Relaxed point defects in EuLaN3 (Cmcm)

Each is one defect in a periodic cell, named by the atoms that it adds and removes. Nearby atoms may have rearranged, and its site needn't be the most stable one. Unless it was free, the lattice is the bulk crystal's, which may come from another functional.

One interstitial He atom (Eu12HeLa12N36, net moment 67.1 μB), relaxed in r2SCAN with the lattice free:
61
Lattice="-2.5375 -9.0473 0.0127 -10.1231 -0.0076 0.0078 -5.0534 0.0085 -10.3688" pbc="T T T"
Eu -12.658 -3.012 -10.353
N -15.177 -8.4 -10.341
N -10.113 -8.386 -10.338
N -12.649 -5.383 -10.323
N -7.586 -5.388 -10.31
N -15.176 -2.37 -10.323
N -10.119 -2.361 -10.334
La -12.643 -6.306 -7.782
La -7.582 -6.307 -7.775
N -15.179 -5.79 -7.751
N -10.109 -5.785 -7.756
La -10.085 -3.287 -7.805
La -5.073 -3.277 -7.789
N -12.636 -2.779 -7.756
La -12.626 -0.252 -7.828
La -7.584 -0.267 -7.809
N -12.651 -8.792 -7.724
N -7.596 -8.8 -7.73
N -7.576 -2.764 -7.746
Eu -12.613 -3.011 -5.299
N -12.573 -0.59 -5.254
Eu -12.637 -9.028 -5.211
Eu -7.593 -9.012 -5.236
N -10.107 -8.382 -5.241
N -5.056 -8.352 -5.249
Eu -10.109 -6.011 -5.214
Eu -5.05 -5.985 -5.209
N -12.644 -5.374 -5.235
N -7.58 -5.366 -5.225
N -10.105 -3.644 -5.163
Eu -7.591 -2.991 -5.211
N -10.107 -2.358 -5.229
N -5.074 -2.343 -5.24
N -7.583 -0.618 -5.169
N -12.642 -6.655 -5.149
N -7.578 -6.65 -5.146
N -5.035 -3.623 -5.133
He -3.442 -1.626 -3.56
La -10.114 -8.748 -2.607
La -5.015 -8.637 -2.59
N -10.098 -6.257 -2.565
N -5.061 -6.224 -2.559
La -7.611 -5.756 -2.595
La -12.61 -5.741 -2.586
N -7.545 -3.251 -2.563
La -5.169 -2.788 -2.553
La -10.137 -2.731 -2.594
N -10.166 -0.203 -2.544
N -5.134 -0.188 -2.5
N -2.38 -3.361 -2.442
N -7.597 -0.645 -0.06
N -2.521 -0.631 -0.071
Eu -5.052 -0.005 -0.063
N -7.587 -6.674 -0.038
N -2.526 -6.676 -0.029
Eu -10.118 -6.035 0.002
Eu -5.059 -6.018 0
N -10.109 -3.663 -0.022
N -5.068 -3.659 -0.037
Eu -2.525 -3.022 -0.04
Eu -10.118 -0.009 -0.028
